Relaxed structures from a DFT study of these cases:
- B in place of one Al atom in the top plane of the Al-terminated γ-TiAl(110) surface; indices of the four-atom cell
- B in place of one Al atom 2.7 Å below the Al-terminated γ-TiAl(110) surface; indices of the four-atom cell
- B in place of one Al atom 5.5 Å below the Al-terminated γ-TiAl(110) surface; indices of the four-atom cell

They can include metastable forms, forms that only their symmetry keeps from distorting, and reference structures, such as a clean host or a free molecule. Many lattices were held, and may come from another functional. Learned potentials proposed many of the starting structures, and made any amorphous part.

A slab (29 Al, 1 B and 24 Ti atoms), relaxed in rev-vdW-DF2 with the first 18 atoms held:
54
Lattice="8.5959 0 0 -2.7507 7.9604 0 0 0 24.7" pbc="T T F"
Al 4.298 0 5.5
Al -0.459 1.327 5.5
Al 3.381 2.654 5.5
Al -1.375 3.98 5.5
Al 2.464 5.307 5.5
Al -2.292 6.634 5.5
Ti 1.92 0.663 6.904
Ti 5.759 1.99 6.904
Ti 1.003 3.317 6.904
Ti 4.842 4.644 6.904
Ti 0.086 5.97 6.904
Ti 3.925 7.297 6.904
Al 4.298 0 8.307
Al -0.459 1.327 8.307
Al 3.381 2.654 8.307
Al -1.375 3.98 8.307
Al 2.464 5.307 8.307
Al -2.292 6.634 8.307
Ti 1.911 0.66 9.733
Ti 5.768 1.991 9.732
Ti 0.992 3.312 9.728
Ti 4.856 4.648 9.728
Ti 0.073 5.965 9.729
Ti 3.938 7.301 9.73
Al 4.298 0 11.117
Al 8.137 1.324 11.124
Al 3.383 2.65 11.115
Al -1.374 3.978 11.121
Al 2.464 5.306 11.092
Al -2.291 6.633 11.123
Ti 1.901 0.655 12.514
Ti 5.78 1.995 12.512
Ti 0.989 3.308 12.498
Ti 4.859 4.647 12.501
Ti 0.075 5.964 12.507
Ti 3.937 7.3 12.506
Al 2.466 5.301 13.812
Al 4.297 0.012 13.896
Al 3.386 2.634 13.89
Al 8.136 1.319 13.962
Al 7.213 3.982 13.959
Al -2.279 6.63 13.964
Ti 1.99 0.684 15.376
Ti 5.695 1.968 15.374
Ti 1.082 3.407 15.353
Ti 4.698 4.655 15.352
Ti 0.258 5.952 15.375
Ti 3.827 7.18 15.374
B 2.478 5.263 16.005
Al 7.204 3.995 16.645
Al -2.27 6.613 16.645
Al 8.137 1.318 16.66
Al 3.344 2.747 16.65
Al 1.572 7.907 16.669

A slab (29 Al, 1 B and 24 Ti atoms), relaxed in rev-vdW-DF2 with the first 18 atoms held:
54
Lattice="8.5959 0 0 -2.7507 7.9604 0 0 0 24.7" pbc="T T F"
Al 4.298 0 5.5
Al -0.459 1.327 5.5
Al 3.381 2.654 5.5
Al -1.375 3.98 5.5
Al 2.464 5.307 5.5
Al -2.292 6.634 5.5
Ti 1.92 0.663 6.904
Ti 5.759 1.99 6.904
Ti 1.003 3.317 6.904
Ti 4.842 4.644 6.904
Ti 0.086 5.97 6.904
Ti 3.925 7.297 6.904
Al 4.298 0 8.307
Al -0.459 1.327 8.307
Al 3.381 2.654 8.307
Al -1.375 3.98 8.307
Al 2.464 5.307 8.307
Al -2.292 6.634 8.307
Ti 1.923 0.67 9.734
Ti 5.752 1.994 9.738
Ti 1.011 3.315 9.74
Ti 4.838 4.638 9.736
Ti 0.081 5.969 9.717
Ti 3.93 7.299 9.717
Al 8.131 1.339 11.13
Al 3.381 2.654 11.098
Al -1.37 3.973 11.13
Al 2.462 5.317 11.084
Al -2.293 6.635 11.124
Al 1.547 7.957 11.082
Ti 1.993 0.731 12.505
Ti 5.644 1.994 12.511
Ti 1.118 3.322 12.513
Ti 4.763 4.581 12.506
Ti 0.12 5.987 12.476
Ti 3.887 7.293 12.476
Al 4.286 0.013 13.881
Al 8.121 1.341 13.865
B 3.39 2.62 13.941
Al -1.362 3.978 13.863
Al 2.467 5.318 13.881
Al 6.3 6.641 13.862
Ti 1.979 0.734 15.228
Ti 5.644 1.999 15.229
Ti 1.111 3.322 15.228
Ti 4.785 4.591 15.227
Ti 0.094 5.978 15.273
Ti 3.909 7.306 15.274
Al -0.462 1.358 16.542
Al 3.379 2.662 16.521
Al 7.223 3.96 16.542
Al 2.465 5.324 16.601
Al 6.3 6.642 16.555
Al 1.542 7.957 16.605

A slab (29 Al, 1 B and 24 Ti atoms), relaxed in rev-vdW-DF2 with the first 18 atoms held:
54
Lattice="8.5959 0 0 -2.7507 7.9604 0 0 0 24.7" pbc="T T F"
Al 4.298 0 5.5
Al -0.459 1.327 5.5
Al 3.381 2.654 5.5
Al -1.375 3.98 5.5
Al 2.464 5.307 5.5
Al -2.292 6.634 5.5
Ti 1.92 0.663 6.904
Ti 5.759 1.99 6.904
Ti 1.003 3.317 6.904
Ti 4.842 4.644 6.904
Ti 0.086 5.97 6.904
Ti 3.925 7.297 6.904
Al 4.298 0 8.307
Al -0.459 1.327 8.307
Al 3.381 2.654 8.307
Al -1.375 3.98 8.307
Al 2.464 5.307 8.307
Al -2.292 6.634 8.307
Ti 1.991 0.731 9.734
Ti 5.649 1.996 9.735
Ti 1.113 3.313 9.737
Ti 4.768 4.576 9.735
Ti 0.116 5.981 9.709
Ti 3.895 7.288 9.709
Al 4.291 0.009 11.074
Al 8.122 1.339 11.069
B 3.379 2.66 11.093
Al -1.363 3.976 11.07
Al 2.469 5.303 11.075
Al -2.294 6.637 11.071
Ti 1.996 0.739 12.406
Ti 5.638 1.999 12.4
Ti 1.118 3.32 12.402
Ti 4.763 4.58 12.407
Ti 0.119 5.987 12.442
Ti 3.887 7.292 12.442
Al 8.13 1.342 13.813
Al 3.378 2.661 13.835
Al -1.373 3.98 13.812
Al -2.295 6.642 13.818
Al 4.296 0 13.864
Al 2.459 5.322 13.865
Ti 1.923 0.679 15.24
Ti 5.744 1.999 15.235
Ti 1.01 3.326 15.236
Ti 4.832 4.646 15.24
Ti 0.075 5.977 15.263
Ti 3.929 7.309 15.262
Al -0.461 1.344 16.54
Al 7.215 3.983 16.539
Al 4.291 0.013 16.583
Al 3.377 2.664 16.576
Al 2.462 5.315 16.583
Al 6.299 6.644 16.55
